Relaxed crystal structures

HoAl3Cl12 (P3112), relaxed in r2SCAN+rVV10:
{"group": "P3_112", "cell": {"a": 10.323, "c": 15.286}, "sites": [["Ho", "3a", 0.1686, 0.8314, "1/3"], ["Al", "3b", 0.9291, 0.0709, "5/6"], ["Al", "6c", 0.0308, 0.4443, 0.2655], ["Cl", "6c", 0.0086, 0.1753, 0.5149], ["Cl", "6c", 0.0207, 0.4762, 0.6087], ["Cl", "6c", 0.1595, 0.3412, 0.2849], ["Cl", "6c", 0.1621, 0.5019, 0.8038], ["Cl", "6c", 0.2786, 0.1288, 0.3847], ["Cl", "6c", 0.5011, 0.1805, 0.8751]]}

In3AlCl6 (Cmc21), relaxed in r2SCAN+rVV10:
{"group": "Cmc2_1", "cell": {"a": 10.649, "b": 15.989, "c": 7.307}, "sites": [["In", "4a", 0, 0.095, 0], ["In", "8b", 0.1733, 0.4075, 0.0433], ["Al", "4a", 0, 0.2868, 0.5818], ["Cl", "4a", 0, 0.2384, 0.3109], ["Cl", "4a", 0, 0.4218, 0.57], ["Cl", "8b", 0.1656, 0.2467, 0.7252], ["Cl", "8b", 0.1784, 0.0137, 0.2739]]}

AgAlCl4 (I-4), relaxed in r2SCAN+rVV10:
{"group": "I-4", "cell": {"a": 5.56, "c": 10.304}, "sites": [["Ag", "2a", 0, 0, 0], ["Al", "2c", 0, 0.5, 0.25], ["Cl", "8g", 0.1994, 0.2487, 0.3664]]}

AgAlCl4 (I-4), relaxed in r2SCAN:
{"group": "I-4", "cell": {"a": 5.749, "c": 10.338}, "sites": [["Ag", "2a", 0, 0, 0], ["Al", "2c", 0, 0.5, 0.25], ["Cl", "8g", 0.1981, 0.2626, 0.3672]]}

AlI3Cl4 (Pmn21), relaxed in r2SCAN+rVV10:
{"group": "Pmn2_1", "cell": {"a": 8.654, "b": 8.245, "c": 7.84}, "sites": [["Al", "2a", 0, 0.0932, 0], ["I", "2a", 0, 0.4869, 0.5569], ["I", "4b", 0.2449, 0.3047, 0.446], ["Cl", "2a", 0, 0.9753, 0.2377], ["Cl", "2a", 0, 0.8879, 0.8072], ["Cl", "4b", 0.2026, 0.2279, 0.9462]]}

AlI2Cl5 (Pmn21), relaxed in r2SCAN+rVV10:
{"group": "Pmn2_1", "cell": {"a": 8.214, "b": 8.09, "c": 8.269}, "sites": [["Al", "2a", 0, 0.1011, 0], ["Cl", "2a", 0, 0.4544, 0.5497], ["I", "4b", 0.2424, 0.3018, 0.4441], ["Cl", "2a", 0, 0.9775, 0.2218], ["Cl", "2a", 0, 0.8688, 0.823], ["Cl", "4b", 0.2153, 0.2268, 0.94]]}

Tl3AlCl6 (Cmc21), relaxed in r2SCAN+rVV10:
{"group": "Cmc2_1", "cell": {"a": 10.935, "b": 15.703, "c": 7.506}, "sites": [["Tl", "4a", 0, 0.0999, 0], ["Tl", "8b", 0.1788, 0.4055, 0.0201], ["Al", "4a", 0, 0.2944, 0.5787], ["Cl", "4a", 0, 0.2644, 0.3021], ["Cl", "4a", 0, 0.4309, 0.6167], ["Cl", "8b", 0.1608, 0.2454, 0.7075], ["Cl", "8b", 0.1707, 0.0069, 0.2635]]}

NaAl6Sb7Te8Cl24 (P1), relaxed in r2SCAN+rVV10:
{"group": "P1", "cell": {"a": 11.702, "b": 12.088, "c": 12.227, "alpha": 111.93, "beta": 111.25, "gamma": 101.83}, "sites": [["Na", "1a", 0.0008, 0.0072, 0.005], ["Al", "1a", 0.0526, 0.6728, 0.8112], ["Al", "1a", 0.0993, 0.754, 0.4127], ["Al", "1a", 0.3981, 0.1271, 0.2662], ["Al", "1a", 0.6532, 0.8068, 0.7924], ["Al", "1a", 0.9394, 0.1841, 0.641], ["Al", "1a", 0.9973, 0.2764, 0.2634], ["Sb", "1a", 0.3092, 0.1623, 0.6558], ["Sb", "1a", 0.3694, 0.7418, 0.1197], ["Sb", "1a", 0.3731, 0.5096, 0.2872], ["Sb", "1a", 0.5173, 0.469, 0.0265], ["Sb", "1a", 0.664, 0.1965, 0.9403], ["Sb", "1a", 0.6724, 0.4324, 0.7754], ["Sb", "1a", 0.7308, 0.776, 0.3946], ["Te", "1a", 0.2559, 0.4675, 0.0167], ["Te", "1a", 0.405, 0.1776, 0.9152], ["Te", "1a", 0.4186, 0.4354, 0.745], ["Te", "1a", 0.4882, 0.7857, 0.3984], ["Te", "1a", 0.5575, 0.156, 0.665], ["Te", "1a", 0.6235, 0.5029, 0.3069], ["Te", "1a", 0.6262, 0.7591, 0.1348], ["Te", "1a", 0.7827, 0.4701, 0.0448], ["Cl", "1a", 0.0371, 0.0713, 0.7074], ["Cl", "1a", 0.0504, 0.6703, 0.9858], ["Cl", "1a", 0.0691, 0.3032, 0.6083], ["Cl", "1a", 0.0748, 0.8614, 0.8317], ["Cl", "1a", 0.1429, 0.6351, 0.2643], ["Cl", "1a", 0.1715, 0.4344, 0.4335], ["Cl", "1a", 0.237, 0.6527, 0.8221], ["Cl", "1a", 0.266, 0.1879, 0.1461], ["Cl", "1a", 0.2894, 0.8804, 0.5925], ["Cl", "1a", 0.2896, -0.0039, 0.3064], ["Cl", "1a", 0.4886, 0.0357, 0.156], ["Cl", "1a", 0.5371, 0.6247, 0.6091], ["Cl", "1a", 0.5418, 0.3027, 0.4489], ["Cl", "1a", 0.537, 0.8825, 0.8751], ["Cl", "1a", 0.7646, 0.948, 0.7624], ["Cl", "1a", 0.7508, 0.0614, 0.4591], ["Cl", "1a", 0.7954, 0.7712, 0.9317], ["Cl", "1a", 0.811, 0.2883, 0.25], ["Cl", "1a", 0.8773, 0.5224, 0.6359], ["Cl", "1a", 0.8972, 0.2981, 0.7935], ["Cl", "1a", 0.9931, 0.0925, 0.2461], ["Cl", "1a", 0.9739, 0.6416, 0.4545], ["Cl", "1a", 0.9936, 0.267, 0.0804], ["Cl", "1a", 0.9987, 0.8613, 0.3398]]}
